Relaxed structures: CaSnP2O8

In CaSnP2O8, every P atom was replaced by N, As or Sb. Each began in the structure of CaSnP2O8, and the atoms and the lattice relaxed within its symmetry.

CaSnN2O8 (C2/m), unstable to distortion according to a learned potential, relaxed in PBEsol:
{"group": "C2/m", "cell": {"a": 7.597, "b": 4.936, "c": 7.166, "beta": 93.43}, "sites": [["Ca", "2a", 0, 0, 0], ["N", "4i", 0.1347, 0.5, 0.2769], ["O", "4i", 0.2141, 0.5, 0.1241], ["O", "4i", 0.2279, 0.5, 0.4428], ["O", "8j", 0.0184, 0.2678, 0.276], ["Sn", "2c", 0, 0, 0.5]]}

CaSnN2O8 (C2/m), unstable to distortion according to a learned potential, relaxed in r2SCAN:
{"group": "C2/m", "cell": {"a": 7.554, "b": 4.918, "c": 7.205, "beta": 94.04}, "sites": [["Ca", "2a", 0, 0, 0], ["N", "4i", 0.1303, 0.5, 0.2766], ["O", "4i", 0.2076, 0.5, 0.1225], ["O", "4i", 0.2288, 0.5, 0.4409], ["O", "8j", 0.0159, 0.2682, 0.2779], ["Sn", "2c", 0, 0, 0.5]]}

CaSnAs2O8 (C2/m), held on the lattice of CaSnP2O8, relaxed in HSE06:
{"group": "C2/m", "cell": {"a": 8.069, "b": 5.272, "c": 7.221, "beta": 90.79}, "sites": [["As", "4i", 0.1398, 0.5, 0.268], ["Ca", "2a", 0, 0, 0], ["O", "4i", 0.2212, 0.5, 0.0624], ["O", "4i", 0.247, 0, 0.5364], ["O", "8j", 0.0138, 0.2443, 0.2822], ["Sn", "2c", 0, 0, 0.5]]}

CaSnAs2O8 (C2/m), held on the lattice of CaSnP2O8, relaxed in PBEsol:
{"group": "C2/m", "cell": {"a": 8.01, "b": 5.283, "c": 7.176, "beta": 91.18}, "sites": [["As", "4i", 0.1375, 0.5, 0.2661], ["Ca", "2a", 0, 0, 0], ["O", "4i", 0.2182, 0.5, 0.0569], ["O", "4i", 0.2481, 0.5, 0.4694], ["O", "8j", 0.008, 0.2432, 0.2783], ["Sn", "2c", 0, 0, 0.5]]}

CaSnAs2O8 (C2/m), held on the lattice of CaSnP2O8, relaxed in r2SCAN:
{"group": "C2/m", "cell": {"a": 7.994, "b": 5.278, "c": 7.178, "beta": 91.45}, "sites": [["As", "4i", 0.1358, 0.5, 0.2658], ["Ca", "2a", 0, 0, 0], ["O", "4i", 0.2152, 0.5, 0.0575], ["O", "4i", 0.2492, 0.5, 0.466], ["O", "8j", 0.0083, 0.244, 0.2801], ["Sn", "2c", 0, 0, 0.5]]}
